Relaxed structures from a DFT study of interstitial H in amorphous In-Zn oxide (In:Zn = 5:1)

They can include metastable forms and reference structures, such as a clean host or a free molecule. Learned potentials proposed many of the starting structures, and made any amorphous part.

A periodic cell (HIn60O102Zn12, charge +1), relaxed in r2SCAN:
175
Lattice="13.2563 0 0 0 13.2563 0 0 0 13.2563" pbc="T T T"
In 8.017 5.52 0.016
In 11.529 10.12 0.009
O 2.352 2.024 0.106
O 9.989 1.57 0.221
In 11.82 6.121 0.193
In 1.458 8.345 0.306
In 0.866 3.512 0.705
O 10.7 11.975 0.687
In 11.832 0.644 0.948
O 3.151 7.189 0.852
O 7.325 7.338 0.948
O 11.309 8.165 0.929
In 4.006 5.253 1.031
O 3.067 9.786 0.988
In 4.144 1.171 1.14
O 9.821 5.931 1.053
O 0.145 9.902 1.111
O 7.733 3.638 1.167
Zn 9.286 8.151 1.23
O 0.634 13.059 1.162
In 1.716 11.317 1.414
In 6.309 11.179 1.511
O 12.997 2.232 1.908
O 2.278 4.392 1.936
In 9.217 2.306 2.049
O 4.741 3.235 1.964
O 12.833 5.1 2.017
O 5.248 12.916 2.357
In 3.707 8.479 2.493
O 5.701 9.383 2.703
O 7.915 11.749 2.696
O 10.535 0.676 2.763
Zn 1.211 5.851 2.782
O 4.784 6.453 2.779
O 1.007 7.75 2.753
In 12.337 8.605 2.804
In 10.03 11.756 2.79
O 2.936 1.252 2.881
In 6.539 3.686 2.992
In 6.736 7.22 2.996
In 0.873 0.743 3.08
O 8.744 7.794 3.124
O 10.648 9.811 3.062
O 7.536 1.865 3.248
O 10.202 3.758 3.228
In 9.636 5.782 3.163
O 2.52 11.193 3.338
In 12.239 3.606 3.382
In 3.269 3.363 3.546
O 7.581 5.366 3.62
O 12.796 12.379 3.609
In 6.953 13.244 3.793
O 11.24 7.082 4.075
In 3.776 12.807 4.09
O 2.331 5.268 4.387
O 12.91 1.86 4.508
O 3.184 8.295 4.516
O 5.06 4.085 4.59
In 9.739 8.746 4.697
In 6.111 9.751 4.736
In 0.883 11.217 4.7
In 11.414 0.362 4.768
In 4.082 6.39 4.796
Zn 1.325 7.945 4.835
O 13.106 9.296 4.851
O 5.48 11.692 4.898
O 10.171 12.021 4.871
O 1.87 13.12 4.98
O 5.907 7.714 5.162
O 2.236 2.731 5.283
O 12.558 4.578 5.25
O 8.051 9.864 5.291
O 4.779 0.892 5.508
O 7.801 0.058 5.692
O 8.116 3.65 6.074
In 1.293 4.506 6.134
In 11.796 6.456 6.066
In 0.878 1.206 6.173
O 9.596 7.01 6.212
O 10.562 1.71 6.255
In 6.182 4.455 6.277
O 0.909 6.62 6.367
In 8.947 11.415 6.405
Zn 11.634 3.314 6.554
O 10.337 9.67 6.625
In 3.7 2.247 6.679
O 1.167 10.703 6.714
O 12.636 13.019 6.675
In 8.47 1.768 6.783
O 4.416 5.92 6.802
In 5.898 12.818 6.758
In 12.438 9.712 6.945
In 8.999 5.19 7.202
O 0.063 2.759 7.33
In 5.742 7.497 7.363
O 11.029 4.886 7.511
O 7.075 5.884 7.481
O 5.142 3.299 7.661
O 12.144 7.789 7.688
O 7.27 11.548 7.739
O 2.436 0.989 7.836
O 2.411 3.855 7.841
In 9.17 8.265 7.879
In 2.844 10.297 7.872
O 6.896 1.006 8.033
O 4.468 11.745 7.955
In 11.21 0.613 8.059
O 7.146 8.701 8.245
O 4.321 8.84 8.159
O 9.941 12.123 8.227
Zn 0.451 12.266 8.217
In 0.8 7.108 8.436
O 9.448 1.479 8.748
In 3.905 4.998 8.698
O 12.534 10.761 8.802
In 6.085 10.357 9.049
In 1.179 2.282 9.066
O 7.705 3.695 9.081
O 9.257 6.338 9.101
O 1.617 8.913 9.052
O 12.879 0.647 9.323
O 1.955 11.623 9.303
In 8.194 12.944 9.296
In 6.032 2.386 9.362
In 3.493 13.028 9.394
In 11.122 5.461 9.719
O 13.127 5.761 9.653
O 5.353 6.254 9.678
O 2.538 6.381 9.72
O 9.53 9.195 9.672
In 10.722 10.816 9.828
In 7.37 5.645 9.933
O 5.254 0.557 10.152
In 3.475 8.269 10.166
O 4.62 3.659 10.322
O 10.96 3.467 10.352
O 7.365 11.367 10.446
In 9.041 2.772 10.482
In 0.632 10.224 10.535
O 4.492 10.186 10.451
O 2.403 1.043 10.66
O 1.181 3.384 10.769
O 10.376 12.539 10.99
Zn 12.231 13.143 11.029
O 8.002 1.012 11.095
In 1.168 5.479 11.3
In 9.593 8.02 11.34
O 11.871 9.68 11.29
Zn 12.44 2.941 11.417
Zn 4.72 5.561 11.453
O 7.689 7.049 11.549
In 3.251 2.775 11.602
O 10.742 6.371 11.603
O 7.861 4.142 11.663
O 2.167 9.312 11.728
Zn 6.227 0.271 11.81
O 0.298 11.899 11.752
O 4.518 7.597 11.992
Zn 7.662 10.583 12.144
O 12.729 1.27 12.34
O 3.005 4.82 12.331
In 1.474 0.253 12.425
In 3.912 10.5 12.412
O 12.863 4.398 12.614
O 0.384 6.923 12.62
In 9.186 13.13 12.616
O 5.228 1.777 12.712
Zn 6.324 8.011 12.702
H 3.921 7.512 12.822
O 9.179 9.489 12.844
Zn 6.464 3.236 12.929
O 5.726 5.107 13.077
O 5.942 9.986 13.062
O 7.269 12.398 13.112
O 3.201 12.382 13.234

A periodic cell (HIn60O102Zn12, charge +1), relaxed in HSE06:
175
Lattice="13.2563 0 0 0 13.2563 0 0 0 13.2563" pbc="T T T"
In 8.018 5.51 0.02
In 11.556 10.115 0.009
O 2.362 2.028 0.101
O 9.991 1.537 0.244
In 11.826 6.135 0.18
In 1.466 8.341 0.316
In 0.863 3.516 0.726
O 10.717 11.95 0.704
O 3.142 7.176 0.881
O 7.317 7.308 0.949
O 11.316 8.183 0.942
In 11.842 0.632 0.961
In 4.001 5.254 1.03
O 9.831 5.949 1.033
O 3.069 9.766 1
O 0.167 9.899 1.101
In 4.165 1.234 1.169
O 7.748 3.649 1.179
Zn 9.282 8.148 1.212
O 0.64 13.051 1.175
In 1.731 11.312 1.406
In 6.314 11.201 1.502
O 13.01 2.222 1.913
O 2.295 4.379 1.937
In 9.227 2.301 2.049
O 4.758 3.253 1.989
O 12.846 5.072 2.016
O 5.259 12.935 2.356
In 3.754 8.468 2.477
O 5.719 9.397 2.693
O 7.915 11.761 2.688
O 10.546 0.667 2.763
Zn 1.219 5.845 2.776
O 4.809 6.457 2.786
O 0.954 7.731 2.774
In 12.324 8.612 2.82
In 10.028 11.755 2.798
O 2.943 1.272 2.885
In 6.563 3.69 3.003
In 6.756 7.208 2.998
In 0.884 0.74 3.083
In 9.65 5.787 3.133
O 8.749 7.801 3.115
O 10.662 9.825 3.111
O 7.545 1.863 3.229
O 10.219 3.767 3.194
O 2.509 11.249 3.332
In 12.243 3.599 3.382
In 3.29 3.384 3.563
O 7.613 5.369 3.601
O 12.81 12.397 3.638
In 6.969 13.248 3.788
O 11.222 7.075 4.089
In 3.781 12.828 4.089
O 2.362 5.272 4.386
O 12.906 1.863 4.501
O 3.185 8.287 4.473
O 5.096 4.084 4.593
In 9.73 8.74 4.702
In 6.131 9.773 4.71
In 0.899 11.24 4.71
In 11.416 0.367 4.766
In 4.093 6.41 4.795
Zn 1.325 7.953 4.822
O 13.121 9.325 4.857
O 5.479 11.699 4.891
O 10.136 12.064 4.869
O 1.877 13.147 4.985
O 12.569 4.582 5.246
O 5.902 7.749 5.16
O 2.239 2.745 5.28
O 8.059 9.875 5.279
O 4.749 0.88 5.541
O 7.777 0.081 5.692
O 8.106 3.649 6.122
In 1.304 4.518 6.12
In 11.797 6.451 6.064
In 0.863 1.219 6.16
O 9.592 7.034 6.231
O 10.559 1.706 6.261
In 6.17 4.441 6.305
O 0.928 6.613 6.373
In 8.946 11.415 6.402
Zn 11.636 3.319 6.557
O 10.335 9.678 6.621
In 3.671 2.24 6.686
O 1.187 10.709 6.713
O 12.636 13.031 6.672
In 8.466 1.763 6.796
O 4.429 5.928 6.795
In 5.893 12.816 6.756
In 12.438 9.721 6.93
In 8.993 5.22 7.185
O 0.067 2.759 7.322
In 5.748 7.506 7.348
O 11.014 4.898 7.496
O 7.069 5.885 7.469
O 12.171 7.797 7.643
O 5.114 3.285 7.656
O 7.263 11.543 7.717
O 2.416 0.998 7.846
O 2.403 3.869 7.824
In 9.16 8.279 7.88
In 2.848 10.301 7.883
In 11.195 0.593 8.048
O 6.889 0.994 8.043
O 4.47 11.751 7.976
O 7.142 8.705 8.242
O 4.319 8.838 8.15
O 9.928 12.116 8.236
Zn 0.448 12.263 8.216
In 0.797 7.119 8.429
O 9.443 1.47 8.741
In 3.89 5 8.687
O 12.533 10.754 8.788
In 6.075 10.36 9.038
In 1.151 2.276 9.055
O 7.645 3.667 9.118
O 9.241 6.311 9.103
O 1.619 8.914 9.056
O 12.854 0.652 9.309
O 1.966 11.624 9.3
In 8.182 12.935 9.285
In 5.987 2.371 9.355
In 3.478 13.044 9.397
In 11.109 5.458 9.726
O 13.103 5.814 9.667
O 5.353 6.204 9.681
O 2.532 6.385 9.714
O 9.587 9.161 9.666
In 10.738 10.805 9.832
In 7.362 5.621 9.94
O 5.233 0.562 10.166
In 3.464 8.265 10.161
O 4.564 3.633 10.31
O 10.925 3.482 10.376
O 7.37 11.349 10.415
In 9.017 2.763 10.468
O 4.511 10.138 10.464
In 0.648 10.234 10.538
O 2.379 1.046 10.663
O 1.148 3.395 10.735
O 10.399 12.505 11.007
Zn 12.248 13.143 11.03
O 8.032 0.987 11.091
In 1.146 5.486 11.294
In 9.558 7.997 11.331
O 11.911 9.716 11.297
Zn 12.412 2.944 11.443
Zn 4.696 5.534 11.448
O 7.678 7.027 11.546
In 3.179 2.794 11.58
O 10.757 6.397 11.595
O 7.873 4.14 11.676
O 2.167 9.296 11.73
O 0.332 11.916 11.732
Zn 6.246 0.287 11.817
O 4.507 7.579 11.99
Zn 7.644 10.579 12.13
O 2.97 4.82 12.327
In 1.483 0.249 12.442
O 12.725 1.265 12.354
In 3.902 10.473 12.411
O 12.878 4.4 12.624
O 0.395 6.916 12.643
In 9.21 13.115 12.609
Zn 6.314 7.997 12.71
O 5.269 1.755 12.755
H 3.915 7.492 12.803
O 9.163 9.459 12.82
Zn 6.471 3.24 12.945
O 5.702 5.093 13.076
O 5.931 9.991 13.074
O 7.305 12.377 13.1
O 3.171 12.327 13.21

A periodic cell (HIn60O102Zn12, charge -1), relaxed in r2SCAN:
175
Lattice="13.2563 0 0 0 13.2563 0 0 0 13.2563" pbc="T T T"
O 2.346 2.032 0.039
In 11.882 6.1 0.136
O 3.14 12.472 0.068
O 9.989 1.484 0.157
Zn 6.104 3.043 0.21
In 1.579 8.373 0.192
O 10.74 11.898 0.621
In 0.987 3.589 0.671
In 3.945 5.71 0.686
O 7.242 7.191 0.846
O 3.042 9.874 0.821
In 11.847 0.626 0.857
O 11.316 8.079 0.862
O 9.797 5.873 0.989
In 4.096 0.953 1.085
O 0.16 9.79 1.065
O 0.589 13.104 1.085
O 7.763 3.505 1.195
Zn 9.242 8.045 1.169
In 1.579 11.342 1.299
In 6.344 11.048 1.489
O 2.815 7.289 1.556
O 13.042 2.269 1.821
O 2.536 4.434 1.793
O 13.059 5.091 1.92
In 9.314 2.213 2.017
O 5.008 2.815 1.957
H 5.049 5.988 2.217
O 5.28 12.776 2.32
O 7.971 11.656 2.604
O 10.636 0.605 2.695
Zn 1.533 6.004 2.655
In 3.501 9.079 2.663
In 10.064 11.699 2.699
O 2.953 1.214 2.835
In 6.545 7.062 2.829
In 12.172 8.552 2.789
O 5.588 9.419 2.758
In 0.907 0.783 3.008
O 8.562 7.687 3.029
O 10.446 9.68 2.951
In 9.501 5.688 3.086
In 6.657 3.405 3.156
O 10.294 3.73 3.159
O 0.617 7.574 3.167
O 2.535 11.141 3.186
O 7.755 1.666 3.316
In 12.353 3.667 3.308
In 3.451 3.413 3.372
O 12.925 12.363 3.528
O 7.48 5.247 3.609
In 6.97 13.065 3.764
O 11.03 6.97 3.99
In 3.845 12.745 4.039
O 2.701 5.416 4.273
O 12.962 1.877 4.46
O 2.8 8.737 4.523
O 5.133 3.674 4.643
In 9.519 8.64 4.624
In 11.503 0.274 4.701
O 5.641 7.374 4.663
In 0.963 11.211 4.72
O 12.886 9.508 4.805
O 10.241 11.914 4.782
O 5.519 11.594 4.866
O 1.974 13.077 4.934
Zn 0.991 8.081 4.971
In 5.864 9.514 4.999
O 2.289 2.781 5.12
O 12.738 4.631 5.249
In 3.654 7.068 5.349
O 4.901 0.797 5.413
O 7.88 9.708 5.406
O 7.882 13.178 5.627
In 1.538 4.662 5.886
In 11.543 6.336 5.943
O 7.979 3.66 5.993
In 6.102 4.845 6.035
In 0.987 1.213 6.1
O 10.6 1.679 6.084
O 9.486 6.924 6.176
In 8.979 11.347 6.338
In 3.861 2.264 6.431
O 1.606 6.777 6.366
Zn 11.725 3.287 6.463
O 10.252 9.556 6.548
O 12.761 12.903 6.515
In 8.526 1.75 6.569
O 4.518 8.922 6.605
O 1.314 10.55 6.685
In 5.975 12.749 6.725
In 12.345 9.723 6.847
O 4.413 6.027 6.948
In 8.867 5.058 7.259
O 7.078 6.141 7.312
O 12.408 7.669 7.26
O 10.948 4.796 7.391
O 13.066 2.339 7.451
O 5.146 3.457 7.491
O 2.573 1.03 7.679
O 2.25 3.858 7.696
In 9.005 8.202 7.791
In 3.102 10.072 7.811
O 7.393 11.582 7.787
In 11.418 0.668 7.944
O 7.01 1.042 7.872
In 5.588 7.585 7.952
O 4.626 11.668 7.963
Zn 0.608 12.089 8.04
O 10.1 12.124 8.098
In 0.884 7.051 8.324
O 7.164 8.781 8.48
O 9.589 1.501 8.616
In 3.833 4.861 8.612
O 12.578 10.656 8.702
O 7.804 3.76 8.946
In 1.253 2.107 8.997
In 6.105 2.499 9.098
O 9.268 6.284 9.059
O 1.736 8.775 9.061
In 6.193 10.54 9.242
O 2.105 11.489 9.189
In 8.386 12.985 9.179
O 13.032 0.368 9.27
O 4.56 9.092 9.29
In 3.658 12.896 9.441
O 9.882 8.961 9.498
O 13.101 5.799 9.554
O 5.417 6.152 9.618
In 11.115 5.42 9.682
O 2.527 6.206 9.681
In 10.724 10.781 9.731
O 5.27 0.853 9.939
In 7.449 5.624 9.992
O 4.604 3.658 10.223
O 11.026 3.429 10.274
In 9.096 2.727 10.382
In 0.719 10.232 10.397
O 7.852 11.233 10.399
In 3.326 7.973 10.483
O 2.468 0.967 10.588
O 1.176 3.282 10.653
O 4.929 11.657 10.838
O 10.448 12.493 10.93
O 8.048 0.953 10.968
Zn 12.314 12.985 10.968
In 1.135 5.356 11.183
O 11.979 9.738 11.22
Zn 12.492 2.888 11.345
Zn 4.781 5.383 11.342
In 9.566 7.964 11.25
O 8.171 4.271 11.5
O 10.835 6.397 11.548
O 7.646 7.118 11.481
Zn 6.102 0.104 11.57
In 3.37 2.659 11.553
O 2.32 9.421 11.655
O 0.463 11.831 11.75
O 12.707 1.201 12.225
O 4.382 7.251 12.192
Zn 7.701 10.517 12.159
O 2.948 4.748 12.268
In 1.469 0.305 12.357
In 3.974 10.699 12.364
O 12.901 4.374 12.54
O 0.548 6.893 12.549
In 9.158 13.071 12.493
O 5.145 1.598 12.628
Zn 6.184 7.892 12.63
O 9.234 9.391 12.815
O 5.739 4.899 12.984
O 5.946 9.874 12.986
O 7.264 12.316 13.036
In 7.974 5.344 13.247
In 11.519 10.028 13.186

A periodic cell (HIn60O102Zn12, charge -1), relaxed in HSE06:
175
Lattice="13.2563 0 0 0 13.2563 0 0 0 13.2563" pbc="T T T"
O 2.333 2.038 0.038
In 7.968 5.306 0.004
In 11.893 6.123 0.105
O 3.133 12.469 0.104
O 10.002 1.455 0.178
Zn 6.076 3.034 0.214
In 1.576 8.377 0.187
O 10.768 11.87 0.646
In 0.996 3.598 0.694
In 3.934 5.71 0.672
O 7.251 7.155 0.824
O 3.022 9.875 0.835
In 11.856 0.608 0.878
O 9.815 5.874 0.945
O 11.326 8.091 0.872
In 4.09 0.955 1.097
Zn 9.238 8.032 1.132
O 0.173 9.79 1.058
O 0.589 13.09 1.106
O 7.769 3.471 1.161
In 1.58 11.339 1.339
O 2.812 7.295 1.539
In 6.343 11.084 1.49
O 13.063 2.263 1.83
O 2.561 4.428 1.799
O 13.081 5.077 1.932
In 9.325 2.203 2.016
O 5.013 2.805 1.967
H 5.056 6.005 2.19
O 5.295 12.807 2.338
O 7.983 11.677 2.584
O 10.642 0.595 2.694
Zn 1.546 6.014 2.658
In 3.526 9.078 2.654
O 5.57 9.511 2.749
In 10.069 11.688 2.703
O 2.954 1.217 2.837
In 6.587 7.017 2.819
In 12.171 8.546 2.803
In 0.914 0.789 3.021
In 9.551 5.693 3.032
O 8.583 7.695 3
O 10.483 9.69 3.016
In 6.676 3.411 3.127
O 10.322 3.73 3.11
O 0.587 7.556 3.195
O 2.54 11.157 3.212
O 7.757 1.669 3.288
In 12.367 3.663 3.308
In 3.475 3.42 3.389
O 7.557 5.23 3.506
O 12.933 12.382 3.552
In 7.001 13.066 3.759
O 11.017 6.956 4.001
In 3.848 12.782 4.062
O 2.716 5.421 4.276
O 12.945 1.882 4.459
O 2.83 8.698 4.495
O 5.183 3.734 4.591
O 5.637 7.442 4.585
In 9.498 8.635 4.62
In 11.493 0.279 4.696
In 0.976 11.24 4.735
O 12.923 9.532 4.826
O 10.203 11.955 4.778
O 5.524 11.64 4.876
O 1.963 13.114 4.931
Zn 1.023 8.092 4.978
In 5.865 9.55 4.971
O 2.28 2.794 5.106
O 12.744 4.631 5.254
In 3.698 7.052 5.329
O 7.881 9.745 5.355
O 4.816 0.814 5.509
O 7.858 13.216 5.632
In 1.548 4.678 5.872
In 11.543 6.333 5.94
O 7.988 3.649 6.036
In 0.937 1.221 6.095
O 10.595 1.67 6.092
In 6.08 4.728 6.126
O 9.495 6.958 6.196
In 8.965 11.356 6.327
O 1.627 6.771 6.383
In 3.735 2.241 6.523
Zn 11.722 3.287 6.476
O 10.241 9.573 6.546
O 12.745 12.902 6.513
In 8.534 1.748 6.606
O 4.545 8.924 6.591
O 1.366 10.576 6.679
In 5.968 12.776 6.736
In 12.331 9.72 6.829
O 4.421 6.011 6.94
In 8.868 5.098 7.238
O 12.425 7.671 7.225
O 7.063 6.11 7.28
O 10.933 4.809 7.375
O 13.042 2.325 7.473
O 5.104 3.398 7.511
O 2.284 3.835 7.65
O 2.463 0.992 7.701
In 9.029 8.229 7.805
In 3.124 10.069 7.803
O 7.393 11.59 7.761
In 11.404 0.643 7.935
O 7.022 1.036 7.904
In 5.601 7.568 7.929
O 4.637 11.67 7.989
Zn 0.627 12.073 8.024
O 10.09 12.114 8.115
In 0.883 7.066 8.32
O 7.167 8.781 8.421
O 9.596 1.491 8.621
In 3.814 4.862 8.612
O 12.594 10.629 8.675
In 1.188 2.035 9.038
O 7.761 3.749 8.97
In 6.084 2.48 9.118
O 9.266 6.279 9.054
O 1.749 8.773 9.06
In 6.188 10.528 9.197
O 2.117 11.472 9.192
In 8.378 12.974 9.18
O 12.993 0.338 9.274
O 4.574 9.069 9.27
O 9.865 8.989 9.519
In 3.657 12.857 9.502
O 13.095 5.826 9.55
O 5.424 6.123 9.594
In 11.114 5.426 9.688
O 2.526 6.207 9.684
In 10.769 10.775 9.724
O 5.259 0.835 9.943
In 7.451 5.623 9.994
O 4.565 3.644 10.216
O 11.005 3.451 10.301
In 9.084 2.738 10.363
In 0.749 10.239 10.397
O 7.763 11.263 10.388
In 3.333 7.976 10.471
O 2.456 0.954 10.611
O 1.147 3.28 10.631
O 4.889 11.644 10.87
O 8.075 0.96 10.963
O 10.447 12.442 10.959
Zn 12.312 12.971 10.995
In 1.127 5.353 11.173
In 9.539 7.959 11.242
O 12.023 9.767 11.219
Zn 4.765 5.373 11.33
Zn 12.471 2.894 11.383
O 7.622 7.156 11.429
O 8.203 4.306 11.492
O 10.854 6.44 11.526
Zn 6.095 0.085 11.574
In 3.34 2.658 11.553
O 2.336 9.407 11.658
O 0.495 11.841 11.738
Zn 7.687 10.52 12.146
O 12.701 1.19 12.244
O 4.382 7.241 12.17
O 2.926 4.743 12.265
In 1.468 0.3 12.391
In 3.962 10.696 12.398
O 0.554 6.895 12.545
In 9.164 13.084 12.487
O 5.119 1.584 12.633
O 12.919 4.384 12.556
Zn 6.182 7.89 12.624
O 9.235 9.384 12.792
O 5.724 4.887 12.974
O 5.939 9.887 13.006
O 7.289 12.319 13.031
In 11.539 10.024 13.179

A periodic cell (In60O102Zn12), relaxed in r2SCAN:
174
Lattice="13.2563 0 0 0 13.2563 0 0 0 13.2563" pbc="T T T"
O 2.375 2.024 0.083
In 7.836 5.387 0.072
In 11.994 6.204 0.113
O 3.156 12.468 0.098
O 10.01 1.495 0.181
Zn 6.167 2.939 0.237
In 1.744 8.349 0.292
In 4.111 5.725 0.635
In 1.107 3.666 0.691
O 10.845 11.931 0.65
O 11.512 8.182 0.823
In 11.889 0.678 0.894
O 9.64 6.156 0.947
O 3.155 9.869 0.898
In 4.124 0.958 1.122
O 6.165 6.711 1.076
O 0.32 9.829 1.131
O 0.621 13.101 1.139
O 7.78 3.529 1.223
Zn 9.557 8.365 1.294
In 1.709 11.382 1.381
In 6.394 11.096 1.528
O 3.061 7.262 1.66
O 13.123 2.322 1.828
O 2.713 4.486 1.804
In 9.351 2.244 2.032
O 5.08 2.803 1.992
O 13.183 5.139 1.958
O 5.323 12.809 2.37
O 8.034 11.711 2.621
O 10.675 0.644 2.722
Zn 1.661 6.03 2.683
In 10.126 11.727 2.701
In 12.278 8.623 2.796
In 3.597 9.107 2.762
O 5.677 9.483 2.847
O 2.984 1.225 2.867
O 8.565 7.845 2.923
O 10.48 9.678 2.898
In 0.926 0.815 3.046
O 10.346 3.834 3.048
In 9.519 5.782 3.014
In 6.601 7.249 2.981
O 0.744 7.647 3.1
In 6.726 3.47 3.187
In 12.395 3.707 3.303
O 2.621 11.174 3.265
O 7.82 1.725 3.371
In 3.503 3.392 3.405
O 7.521 5.362 3.574
O 12.946 12.377 3.572
In 7.031 13.11 3.786
O 11.029 7.043 3.983
In 3.878 12.811 4.107
O 2.726 5.441 4.32
O 12.954 1.906 4.475
O 5.188 3.798 4.596
In 9.549 8.678 4.642
O 2.809 8.792 4.597
In 11.507 0.289 4.733
O 5.577 7.433 4.706
O 12.911 9.52 4.808
In 1.003 11.236 4.754
O 10.26 11.905 4.788
O 5.551 11.665 4.923
Zn 1.004 8.085 4.96
O 1.978 13.119 4.97
O 2.288 2.794 5.121
In 5.865 9.589 5.11
O 12.713 4.66 5.269
In 3.623 7.101 5.428
O 7.9 9.727 5.416
O 4.874 0.872 5.503
O 7.903 13.218 5.662
In 1.521 4.67 5.884
O 7.982 3.701 6.026
In 11.521 6.362 5.959
In 0.951 1.236 6.127
O 10.6 1.705 6.105
In 6.087 4.858 6.086
O 9.493 6.98 6.203
O 1.575 6.787 6.381
In 8.985 11.379 6.361
In 3.769 2.275 6.545
Zn 11.704 3.322 6.506
O 12.745 12.92 6.547
In 8.535 1.793 6.599
O 10.259 9.593 6.59
O 4.528 8.954 6.671
O 1.309 10.578 6.725
In 5.981 12.811 6.772
In 12.357 9.752 6.859
O 4.405 6.064 7.007
O 7.082 6.218 7.247
In 8.836 5.103 7.319
O 12.39 7.697 7.277
O 10.923 4.838 7.431
O 13.04 2.356 7.49
O 5.145 3.468 7.495
O 2.506 1.002 7.741
O 2.267 3.825 7.667
O 7.389 11.605 7.802
O 7.035 1.076 7.914
In 9.016 8.234 7.851
In 3.103 10.1 7.855
In 11.408 0.688 7.971
In 5.604 7.592 8.014
O 4.618 11.697 7.995
Zn 0.605 12.106 8.074
O 10.096 12.143 8.134
In 0.858 7.073 8.34
O 7.166 8.809 8.523
In 3.812 4.863 8.609
O 9.598 1.533 8.655
O 12.574 10.667 8.726
O 7.792 3.805 9.015
In 1.205 2.078 9.057
In 6.105 2.53 9.121
O 9.232 6.315 9.132
O 1.721 8.79 9.093
O 2.092 11.498 9.25
In 8.389 13.011 9.207
O 13.018 0.362 9.306
O 4.556 9.109 9.336
In 6.187 10.568 9.26
In 3.651 12.908 9.485
O 13.104 5.818 9.581
O 5.496 6.136 9.647
O 9.796 8.981 9.62
In 11.11 5.444 9.713
O 2.539 6.216 9.674
In 10.722 10.771 9.75
O 5.262 0.876 9.947
O 4.533 3.637 10.19
In 7.482 5.638 10.156
O 11.041 3.455 10.314
In 9.109 2.752 10.429
In 0.718 10.242 10.43
O 7.809 11.292 10.436
In 3.273 8.011 10.495
O 2.444 0.943 10.652
O 1.157 3.285 10.677
O 4.938 11.677 10.872
O 8.058 0.974 11.007
O 10.443 12.467 10.972
Zn 12.285 13.024 10.998
In 1.162 5.363 11.185
O 11.995 9.678 11.209
Zn 4.702 5.364 11.283
Zn 12.496 2.935 11.412
In 9.592 7.993 11.414
Zn 6.117 0.089 11.566
In 3.39 2.635 11.59
O 8.274 4.309 11.59
O 10.904 6.451 11.568
O 2.335 9.47 11.718
O 7.642 7.086 11.805
O 0.353 11.795 11.858
O 4.316 7.227 12.157
Zn 7.709 10.533 12.18
O 12.72 1.221 12.252
O 2.915 4.717 12.3
In 1.452 0.293 12.414
In 4.006 10.707 12.397
In 9.168 13.087 12.523
O 5.158 1.54 12.645
O 12.944 4.427 12.59
O 0.681 6.936 12.58
Zn 6.071 7.923 12.745
O 5.694 4.694 12.827
O 9.19 9.431 12.902
O 5.971 9.873 13.045
O 7.283 12.323 13.078
In 11.858 10.225 13.152
